Relaxed point defects in PdP2H2 (P21/c)

Each is one defect in a periodic cell, named by the atoms that it adds and removes. Nearby atoms may have rearranged, and its site needn't be the most stable one. Unless it was free, the lattice is the bulk crystal's, which may come from another functional.

One interstitial H atom (H25P24Pd12, charge +1), loosely relaxed in r2SCAN+rVV10:
61
Lattice="-6.2692 5.8266 -5.104 -6.2692 -5.8266 -5.104 -1.2256 0 10.2082" pbc="T T T"
Pd -9.403 2.911 -7.655
P -9.354 0.734 -6.827
H -8.022 0.448 -6.337
H -12.006 0.129 -5.813
Pd -6.301 0.007 -5.112
Pd -10.687 -0.03 -4.997
P -6.352 -3.619 -4.294
P -6.307 2.208 -4.273
H -9.085 -0.407 -3.869
H -5.04 -3.34 -3.755
H -4.984 2.48 -3.759
H -9.514 2.551 -3.749
P -7.727 -0.691 -3.404
P -12.24 -0.722 -3.324
Pd -7.816 -2.874 -2.61
Pd -7.745 2.924 -2.563
P -3.188 0.717 -1.741
P -12.334 0.756 -1.685
P -7.771 0.752 -1.721
H -6.585 -5.247 -1.367
H -5.908 -2.508 -1.339
H -10.531 -2.447 -1.339
H -6.434 0.446 -1.254
H -5.844 3.438 -1.327
H -1.871 0.432 -1.222
H -11.021 0.478 -1.148
P -9.198 -2.167 -0.853
P -4.579 -2.207 -0.859
P -9.174 3.641 -0.853
P -4.505 3.605 -0.816
Pd -9.18 0.013 -0.003
Pd -4.618 -0.013 -0.019
Pd -0.041 0.015 -0.021
P -9.228 -3.632 0.808
P -9.2 2.208 0.832
P -4.632 2.162 0.844
P -4.574 -3.597 0.871
H -2.818 -0.51 1.094
H -7.357 -0.463 1.188
H -11.916 -0.428 1.232
H -7.233 5.418 1.17
H -7.897 -3.377 1.31
H -7.875 2.5 1.335
H -3.307 2.432 1.365
P -1.496 -0.735 1.649
P -10.592 -0.72 1.72
P -6.035 -0.728 1.703
Pd -10.616 -2.909 2.548
Pd -6.052 2.901 2.542
Pd -6.036 -2.903 2.555
P -1.687 0.757 3.272
P -6.104 0.725 3.379
H -8.803 -2.458 3.705
H -8.796 3.355 3.74
H -4.228 -2.492 3.751
H -4.783 0.447 3.893
P -7.486 -2.179 4.239
P -7.475 3.648 4.256
Pd -2.97 0.007 5.067
H -5.671 -0.48 6.288
P -4.349 -0.741 6.805

One interstitial H atom (H25P24Pd12, charge -1), loosely relaxed in r2SCAN+rVV10:
61
Lattice="-6.2692 5.8266 -5.104 -6.2692 -5.8266 -5.104 -1.2256 0 10.2082" pbc="T T T"
P -9.43 0.716 -6.833
H -12.458 0.273 -6.509
H -8.1 0.42 -6.352
Pd -10.834 -0.011 -5.094
Pd -6.294 -0.009 -5.124
P -6.336 -3.663 -4.263
P -6.356 2.193 -4.304
H -9.06 -0.397 -3.971
H -5 -3.399 -3.78
H -9.583 2.504 -3.76
H -5.035 2.474 -3.78
P -12.25 -0.731 -3.371
P -7.753 -0.728 -3.433
Pd -7.746 -2.9 -2.576
Pd -7.774 2.892 -2.607
Pd -3.212 2.913 -2.574
P -3.22 0.72 -1.751
P -12.36 0.738 -1.72
P -7.797 0.707 -1.748
P -7.459 -4.88 -1.352
H -5.859 -2.439 -1.394
H -10.551 -2.486 -1.328
H -5.912 3.368 -1.311
H -6.486 0.403 -1.232
H -11.041 0.487 -1.184
H -1.892 0.459 -1.246
P -4.551 -2.188 -0.851
P -9.138 3.669 -0.867
P -9.211 -2.213 -0.85
P -4.575 3.627 -0.827
H -6.95 -4.053 -0.241
Pd -9.219 -0.014 -0.022
Pd -4.604 -0.004 -0.006
Pd -0.061 -0.019 -0.044
P -4.636 -3.634 0.821
P -9.224 2.196 0.793
P -4.618 2.18 0.84
P -9.274 -3.619 0.856
H -2.792 -0.506 1.196
H -11.965 -0.424 1.191
H -7.355 -0.435 1.182
H -7.299 5.366 1.205
H -7.899 2.455 1.308
H -7.97 -3.309 1.394
H -3.287 2.443 1.35
P -10.647 -0.724 1.699
P -6.039 -0.729 1.7
P -1.468 -0.716 1.726
Pd -6.071 -2.913 2.532
Pd -10.628 2.9 2.539
Pd -6.043 2.899 2.554
P -6.091 0.717 3.377
H -8.809 3.32 3.694
H -8.808 -2.478 3.765
H -4.217 -2.407 3.768
H -4.77 0.44 3.88
P -7.505 3.638 4.237
P -7.483 -2.211 4.269
Pd -2.874 0.016 5.155
H -5.695 -0.489 6.284
P -4.368 -0.742 6.79

One interstitial H atom (H25P24Pd12, atomic moments summing to 0.6 μB), loosely relaxed in r2SCAN+rVV10:
61
Lattice="-6.2692 5.8266 -5.104 -6.2692 -5.8266 -5.104 -1.2256 0 10.2082" pbc="T T T"
Pd -9.399 2.902 -7.635
P -9.306 0.728 -6.774
H -7.949 0.463 -6.337
H -11.835 0.284 -6.226
Pd -6.262 0.016 -5.089
Pd -10.717 -0.002 -5.033
P -6.376 -3.637 -4.274
P -6.287 2.21 -4.253
H -9.029 -0.373 -3.913
H -5.073 -3.375 -3.711
H -4.962 2.499 -3.743
H -9.521 2.565 -3.721
P -12.243 -0.715 -3.375
P -7.688 -0.693 -3.378
Pd -7.856 -2.88 -2.621
Pd -7.73 2.921 -2.552
P -12.35 0.731 -1.699
P -7.748 0.745 -1.699
P -3.199 0.719 -1.732
H -6.623 -5.288 -1.406
H -5.904 -2.535 -1.324
H -10.56 -2.417 -1.334
H -5.827 3.454 -1.318
H -1.882 0.441 -1.206
H -11.04 0.454 -1.158
H -6.428 0.451 -1.183
P -9.216 -2.162 -0.862
P -4.587 -2.22 -0.837
P -9.177 3.635 -0.845
P -4.495 3.633 -0.799
Pd -9.182 0.014 0.011
Pd -4.63 -0.018 -0.013
Pd -0.051 0.007 -0.019
P -9.256 -3.633 0.797
P -9.199 2.204 0.845
P -4.654 2.161 0.833
P -4.564 -3.617 0.881
H -2.824 -0.582 1.034
H -7.363 -0.482 1.201
H -7.26 5.415 1.156
H -7.924 -3.387 1.289
H -11.907 -0.397 1.291
H -7.872 2.501 1.344
H -3.335 2.417 1.381
P -1.526 -0.744 1.646
P -6.036 -0.736 1.711
P -10.58 -0.709 1.753
Pd -6.072 2.91 2.539
Pd -10.628 -2.912 2.552
Pd -6.03 -2.909 2.576
P -1.77 0.756 3.244
P -6.101 0.729 3.371
H -4.225 -2.521 3.749
H -8.783 -2.436 3.734
H -8.804 3.336 3.768
H -4.772 0.465 3.868
P -7.466 -2.181 4.273
P -7.479 3.641 4.266
Pd -2.994 0.001 5.069
H -5.679 -0.478 6.315
P -4.351 -0.746 6.822
